Relaxed crystal structures

BaGeSi (P3m1), relaxed in r2SCAN:
{"group": "P3m1", "cell": {"a": 4.142, "c": 5.409}, "sites": [["Ba", "1a", 0, 0, 0], ["Ge", "1b", "1/3", "2/3", 0.5729], ["Si", "1c", "2/3", "1/3", 0.4173]]}

BaCaAl2Si2 (P-6m2), relaxed in r2SCAN:
{"group": "P-6m2", "cell": {"a": 4.257, "c": 9.446}, "sites": [["Ba", "1a", 0, 0, 0], ["Ca", "1b", 0, 0, 0.5], ["Al", "2h", "1/3", "2/3", 0.2993], ["Si", "2i", "2/3", "1/3", 0.2566]]}

BaCuSi (P-6m2), relaxed in PBEsol:
{"group": "P-6m2", "cell": {"a": 4.109, "c": 4.947}, "sites": [["Ba", "1a", 0, 0, 0], ["Cu", "1d", "1/3", "2/3", 0.5], ["Si", "1f", "2/3", "1/3", 0.5]]}

Ba2AlSi3 (P-6m2), relaxed in r2SCAN:
{"group": "P-6m2", "cell": {"a": 4.249, "c": 10.242}, "sites": [["Ba", "2g", 0, 0, 0.2602], ["Al", "1c", "1/3", "2/3", 0], ["Si", "1d", "1/3", "2/3", 0.5], ["Si", "1e", "2/3", "1/3", 0], ["Si", "1f", "2/3", "1/3", 0.5]]}

Ba2AlGeSi2 (P-6m2), relaxed in PBEsol:
{"group": "P-6m2", "cell": {"a": 4.245, "c": 9.985}, "sites": [["Ba", "2g", 0, 0, 0.2613], ["Al", "1c", "1/3", "2/3", 0], ["Si", "1d", "1/3", "2/3", 0.5], ["Ge", "1e", "2/3", "1/3", 0], ["Si", "1f", "2/3", "1/3", 0.5]]}

Ba2GaSi3 (P-6m2), relaxed in PBEsol:
{"group": "P-6m2", "cell": {"a": 4.165, "c": 9.992}, "sites": [["Ba", "2g", 0, 0, 0.2572], ["Ga", "1c", "1/3", "2/3", 0], ["Si", "1d", "1/3", "2/3", 0.5], ["Si", "1e", "2/3", "1/3", 0], ["Si", "1f", "2/3", "1/3", 0.5]]}

BaSrAl2Si2 (Pmm2), relaxed in r2SCAN:
{"group": "Pmm2", "cell": {"a": 4.283, "b": 4.989, "c": 7.431}, "sites": [["Ba", "1a", 0, 0, 0], ["Sr", "1c", 0.5, 0, 0.4994], ["Al", "1b", 0, 0.5, 0.3348], ["Al", "1d", 0.5, 0.5, 0.8309], ["Si", "1b", 0, 0.5, 0.6647], ["Si", "1d", 0.5, 0.5, 0.1677]]}
